Relaxed surfaces of ZrTe2 (P-3m1)

Miller indices refer to the conventional cell with roughly a = 4.0 Å, c = 7.0 Å. A slab's termination, or an adsorbate's site, needn't be the most stable one. Unless it was free, the lattice is the bulk crystal's, which may come from another functional.

A (0001) slab (4 Te and 2 Zr atoms), relaxed in RPBE:
6
Lattice="3.991 0 0 -1.9955 3.4563 0 0 0 25.304" pbc="T T F"
Te 1.996 1.152 6.187
Zr 0 0 8
Te 0 2.304 9.813
Te 1.996 1.152 15.491
Zr 0 0 17.304
Te 0 2.304 19.117

A (0001) slab with CO added as an adsorbate (1 C, 1 O, 12 Te and 6 Zr atoms), relaxed in RPBE with the first 12 atoms held:
20
Lattice="0 6.9127 0 -5.9865 3.4563 0 0 0 25.304" pbc="T T F"
Te -1.996 1.152 4.937
Te -3.991 4.608 4.937
Te 0 4.608 4.937
Zr 0 0 6.75
Zr -1.996 3.456 6.75
Zr -3.991 6.913 6.75
Te -3.991 2.304 8.563
Te 0 2.304 8.563
Te -1.996 5.761 8.563
Te -1.996 1.152 14.241
Te -3.991 4.608 14.241
Te 0 4.608 14.241
Zr 0 0 16.055
Zr -1.996 3.457 16.055
Zr -3.991 6.912 16.055
Te -3.991 2.304 17.869
Te 0 2.304 17.869
Te -1.996 5.761 17.869
C -1.996 2.018 22.233
O -1.996 3.075 22.658

A (0001) slab with C added as an adsorbate (1 C, 12 Te and 6 Zr atoms), relaxed in RPBE with the first 12 atoms held:
19
Lattice="0 6.9127 0 -5.9865 3.4563 0 0 0 25.304" pbc="T T F"
Te -1.996 1.152 4.937
Te -3.991 4.608 4.937
Te 0 4.608 4.937
Zr 0 0 6.75
Zr -1.996 3.456 6.75
Zr -3.991 6.913 6.75
Te -3.991 2.304 8.563
Te 0 2.304 8.563
Te -1.996 5.761 8.563
Te -1.996 1.152 14.241
Te -3.991 4.608 14.241
Te 0 4.608 14.241
Zr -4.024 6.743 16.141
Zr -0.164 6.969 16.141
Zr -1.712 3.62 16.258
C -5.597 8.29 16.396
Te -3.991 2.304 17.766
Te -0.085 2.127 18.133
Te -2.192 5.776 18.133

A (0001) slab with C added as an adsorbate (1 C, 12 Te and 6 Zr atoms), relaxed in RPBE with the first 12 atoms held:
19
Lattice="0 6.9127 0 -5.9865 3.4563 0 0 0 25.304" pbc="T T F"
Te -1.996 1.152 4.937
Te -3.991 4.608 4.937
Te 0 4.608 4.937
Zr 0 0 6.75
Zr -1.996 3.456 6.75
Zr -3.991 6.913 6.75
Te -3.991 2.304 8.563
Te 0 2.304 8.563
Te -1.996 5.761 8.563
Te -1.996 1.152 14.241
Te -3.991 4.608 14.241
Te 0 4.608 14.241
Zr -0.096 0.056 16.201
Zr -1.996 3.345 16.201
Zr -3.893 6.969 16.203
C -1.994 1.153 16.412
Te -1.997 5.551 18.114
Te -5.806 5.865 18.115
Te -4.173 9.32 18.114

A (0001) slab (12 Te and 6 Zr atoms), relaxed in RPBE with the first 12 atoms held:
18
Lattice="0 6.9127 0 -5.9865 3.4563 0 0 0 25.304" pbc="T T F"
Te -1.996 1.152 4.937
Te -3.991 4.608 4.937
Te 0 4.608 4.937
Zr 0 0 6.75
Zr -1.996 3.456 6.75
Zr -3.991 6.913 6.75
Te -3.991 2.304 8.563
Te 0 2.304 8.563
Te -1.996 5.761 8.563
Te -1.996 1.152 14.241
Te -3.991 4.608 14.241
Te 0 4.608 14.241
Zr -1.997 3.456 16.045
Zr -3.993 6.91 16.061
Zr -0.003 6.912 16.061
Te -0.013 2.301 17.868
Te -2.005 5.751 17.868
Te -3.998 9.213 17.868

A (0001) slab with H added as an adsorbate (1 H, 12 Te and 6 Zr atoms), relaxed in RPBE with the first 12 atoms held:
19
Lattice="0 6.9127 0 -5.9865 3.4563 0 0 0 25.304" pbc="T T F"
Te -1.996 1.152 4.937
Te -3.991 4.608 4.937
Te 0 4.608 4.937
Zr 0 0 6.75
Zr -1.996 3.456 6.75
Zr -3.991 6.913 6.75
Te -3.991 2.304 8.563
Te 0 2.304 8.563
Te -1.996 5.761 8.563
Te -1.996 1.152 14.241
Te -3.991 4.608 14.241
Te 0 4.608 14.241
Zr -1.998 3.431 16.034
Zr -4.014 6.923 16.034
Zr -0.014 6.904 16.073
Te -3.954 2.299 17.887
Te -5.973 5.795 17.887
Te -2.157 5.668 17.965
H -0.504 6.622 18.001

A (0001) slab with H added as an adsorbate (1 H, 12 Te and 6 Zr atoms), relaxed in RPBE with the first 12 atoms held:
19
Lattice="0 6.9127 0 -5.9865 3.4563 0 0 0 25.304" pbc="T T F"
Te -1.996 1.152 4.937
Te -3.991 4.608 4.937
Te 0 4.608 4.937
Zr 0 0 6.75
Zr -1.996 3.456 6.75
Zr -3.991 6.913 6.75
Te -3.991 2.304 8.563
Te 0 2.304 8.563
Te -1.996 5.761 8.563
Te -1.996 1.152 14.241
Te -3.991 4.608 14.241
Te 0 4.608 14.241
Zr -2.005 3.47 16.034
Zr -5.979 10.354 16.034
Zr -4.002 6.906 16.075
Te -0.013 2.297 17.887
Te -3.991 2.409 17.931
Te -1.904 5.708 17.931
H -3.315 7.303 17.897

A (0001) slab with H added as an adsorbate (1 H, 12 Te and 6 Zr atoms), relaxed in RPBE with the first 12 atoms held:
19
Lattice="0 6.9127 0 -5.9865 3.4563 0 0 0 25.304" pbc="T T F"
Te -1.996 1.152 4.937
Te -3.991 4.608 4.937
Te 0 4.608 4.937
Zr 0 0 6.75
Zr -1.996 3.456 6.75
Zr -3.991 6.913 6.75
Te -3.991 2.304 8.563
Te 0 2.304 8.563
Te -1.996 5.761 8.563
Te -1.996 1.152 14.241
Te -3.991 4.608 14.241
Te 0 4.608 14.241
H -3.997 2.308 15.638
Zr -5.865 3.386 16.098
Zr -2.12 3.385 16.099
Zr -3.991 7.056 16.099
Te -0.001 2.304 17.85
Te -1.996 5.761 17.85
Te -3.992 2.305 18.167

A (0001) slab with OH added as an adsorbate (1 H, 1 O, 12 Te and 6 Zr atoms), relaxed in RPBE with the first 12 atoms held:
20
Lattice="0 6.9127 0 -5.9865 3.4563 0 0 0 25.304" pbc="T T F"
Te -1.996 1.152 4.937
Te -3.991 4.608 4.937
Te 0 4.608 4.937
Zr 0 0 6.75
Zr -1.996 3.456 6.75
Zr -3.991 6.913 6.75
Te -3.991 2.304 8.563
Te 0 2.304 8.563
Te -1.996 5.761 8.563
Te -1.996 1.152 14.241
Te -3.991 4.608 14.241
Te 0 4.608 14.241
Zr -1.996 3.461 15.916
Zr -3.995 6.911 15.916
Zr -0.017 0.01 16.504
Te -3.601 2.079 17.874
Te -2.475 5.482 17.896
Te -5.985 6.315 17.896
O -0.171 0.099 18.502
H -5.594 3.23 19.222

A (0001) slab with OH added as an adsorbate (1 H, 1 O, 12 Te and 6 Zr atoms), relaxed in RPBE with the first 12 atoms held:
20
Lattice="0 6.9127 0 -5.9865 3.4563 0 0 0 25.304" pbc="T T F"
Te -1.996 1.152 4.937
Te -3.991 4.608 4.937
Te 0 4.608 4.937
Zr 0 0 6.75
Zr -1.996 3.456 6.75
Zr -3.991 6.913 6.75
Te -3.991 2.304 8.563
Te 0 2.304 8.563
Te -1.996 5.761 8.563
Te -1.996 1.152 14.241
Te -3.991 4.608 14.241
Te 0 4.608 14.241
Zr -1.993 3.452 15.908
Zr -3.991 6.909 15.908
Zr -5.982 10.34 16.566
Te 0 2.836 17.884
Te -2.431 5.501 17.887
Te -3.545 8.952 17.889
O -5.971 3.545 18.563
H -0.014 6.316 19.248

A (0001) slab with OH added as an adsorbate (1 H, 1 O, 12 Te and 6 Zr atoms), relaxed in RPBE with the first 12 atoms held:
20
Lattice="0 6.9127 0 -5.9865 3.4563 0 0 0 25.304" pbc="T T F"
Te -1.996 1.152 4.937
Te -3.991 4.608 4.937
Te 0 4.608 4.937
Zr 0 0 6.75
Zr -1.996 3.456 6.75
Zr -3.991 6.913 6.75
Te -3.991 2.304 8.563
Te 0 2.304 8.563
Te -1.996 5.761 8.563
Te -1.996 1.152 14.241
Te -3.991 4.608 14.241
Te 0 4.608 14.241
Zr -2.04 3.486 16.048
Zr -3.947 6.942 16.048
Zr 0 6.865 16.053
Te 0 2.291 17.747
Te -3.988 2.308 17.885
Te -1.998 5.764 17.885
O 0 2.087 19.807
H 0 2.993 20.172

A (0001) slab with OH added as an adsorbate (1 H, 1 O, 12 Te and 6 Zr atoms), relaxed in RPBE with the first 12 atoms held:
20
Lattice="0 6.9127 0 -5.9865 3.4563 0 0 0 25.304" pbc="T T F"
Te -1.996 1.152 4.937
Te -3.991 4.608 4.937
Te 0 4.608 4.937
Zr 0 0 6.75
Zr -1.996 3.456 6.75
Zr -3.991 6.913 6.75
Te -3.991 2.304 8.563
Te 0 2.304 8.563
Te -1.996 5.761 8.563
Te -1.996 1.152 14.241
Te -3.991 4.608 14.241
Te 0 4.608 14.241
Zr -0.145 0.085 16.16
Zr -1.995 3.289 16.158
Zr -3.845 6.998 16.162
O -1.995 1.153 17.062
H -1.994 1.155 18.042
Te -4.366 2.52 18.053
Te -1.995 5.328 18.05
Te -5.612 5.977 18.053

A (0001) slab with N added as an adsorbate (1 N, 12 Te and 6 Zr atoms), relaxed in RPBE with the first 12 atoms held:
19
Lattice="0 6.9127 0 -5.9865 3.4563 0 0 0 25.304" pbc="T T F"
Te -1.996 1.152 4.937
Te -3.991 4.608 4.937
Te 0 4.608 4.937
Zr 0 0 6.75
Zr -1.996 3.456 6.75
Zr -3.991 6.913 6.75
Te -3.991 2.304 8.563
Te 0 2.304 8.563
Te -1.996 5.761 8.563
Te -1.996 1.152 14.241
Te -3.991 4.608 14.241
Te 0 4.608 14.241
Zr -0.123 0.071 16.21
Zr -1.996 3.314 16.21
Zr -3.868 6.984 16.21
N -1.996 1.152 16.336
Te -4.192 2.421 18.082
Te -1.996 5.528 18.082
Te -5.785 5.877 18.082

A (0001) slab with N added as an adsorbate (1 N, 12 Te and 6 Zr atoms), relaxed in RPBE with the first 12 atoms held:
19
Lattice="0 6.9127 0 -5.9865 3.4563 0 0 0 25.304" pbc="T T F"
Te -1.996 1.152 4.937
Te -3.991 4.608 4.937
Te 0 4.608 4.937
Zr 0 0 6.75
Zr -1.996 3.456 6.75
Zr -3.991 6.913 6.75
Te -3.991 2.304 8.563
Te 0 2.304 8.563
Te -1.996 5.761 8.563
Te -1.996 1.152 14.241
Te -3.991 4.608 14.241
Te 0 4.608 14.241
Zr -0.002 0.189 16.195
Zr -1.836 3.36 16.192
Zr -4.167 6.813 16.19
N -0.012 2.302 16.472
Te -1.995 5.761 17.891
Te -3.991 9.214 17.893
Te -5.964 5.762 18.614

A (0001) slab with H added as an adsorbate (1 H, 12 Te and 6 Zr atoms), relaxed in RPBE with the first 9 atoms held:
19
Lattice="0 6.9127 0 -5.9865 3.4563 0 0 0 25.304" pbc="T T F"
Te -1.996 1.152 4.939
Te -3.991 4.608 4.939
Te 0 4.608 4.939
Zr 0 0 6.752
Zr -1.996 3.456 6.752
Zr -3.991 6.913 6.752
Te -3.991 2.304 8.565
Te 0 2.304 8.565
Te -1.996 5.761 8.565
Te -1.357 2.865 14.059
Te -3.324 6.369 14.093
Te -5.313 9.79 14.08
Zr -5.323 5.207 15.857
Zr -1.314 5.157 15.853
Zr -3.317 8.656 15.926
Te -3.345 4.064 17.72
Te -5.391 7.466 17.736
Te -1.189 7.401 17.791
H -3.028 7.995 17.804

A (0001) slab with H added as an adsorbate (1 H, 12 Te and 6 Zr atoms), relaxed in RPBE with the first 9 atoms held:
19
Lattice="0 6.9127 0 -5.9865 3.4563 0 0 0 25.304" pbc="T T F"
Te -1.996 1.152 4.939
Te -3.991 4.608 4.939
Te 0 4.608 4.939
Zr 0 0 6.752
Zr -1.996 3.456 6.752
Zr -3.991 6.913 6.752
Te -3.991 2.304 8.565
Te 0 2.304 8.565
Te -1.996 5.761 8.565
Te -0.29 0.259 14.003
Te -2.444 3.715 14.003
Te -4.36 7.035 14.003
Zr -0.525 2.608 15.78
Zr -2.209 6.064 15.78
Zr -4.361 9.25 15.78
Te -4.36 4.822 17.416
Te -2.365 1.365 17.667
Te -0.369 4.821 17.667
H -4.361 4.822 19.097

A (0001) slab with N added as an adsorbate (1 N, 12 Te and 6 Zr atoms), relaxed in RPBE with the first 9 atoms held:
19
Lattice="0 6.9127 0 -5.9865 3.4563 0 0 0 25.304" pbc="T T F"
Te -1.996 1.152 4.939
Te -3.991 4.608 4.939
Te 0 4.608 4.939
Zr 0 0 6.752
Zr -1.996 3.456 6.752
Zr -3.991 6.913 6.752
Te -3.991 2.304 8.565
Te 0 2.304 8.565
Te -1.996 5.761 8.565
Te -3.819 4.45 13.648
Te -2.168 7.907 13.648
Te 0 4.755 13.654
Zr 0 0.141 15.56
Zr -1.829 3.304 15.558
Zr -4.158 6.761 15.558
N 0 2.253 15.751
Te -1.996 5.703 17.274
Te -3.991 9.16 17.274
Te 0 2.242 17.909
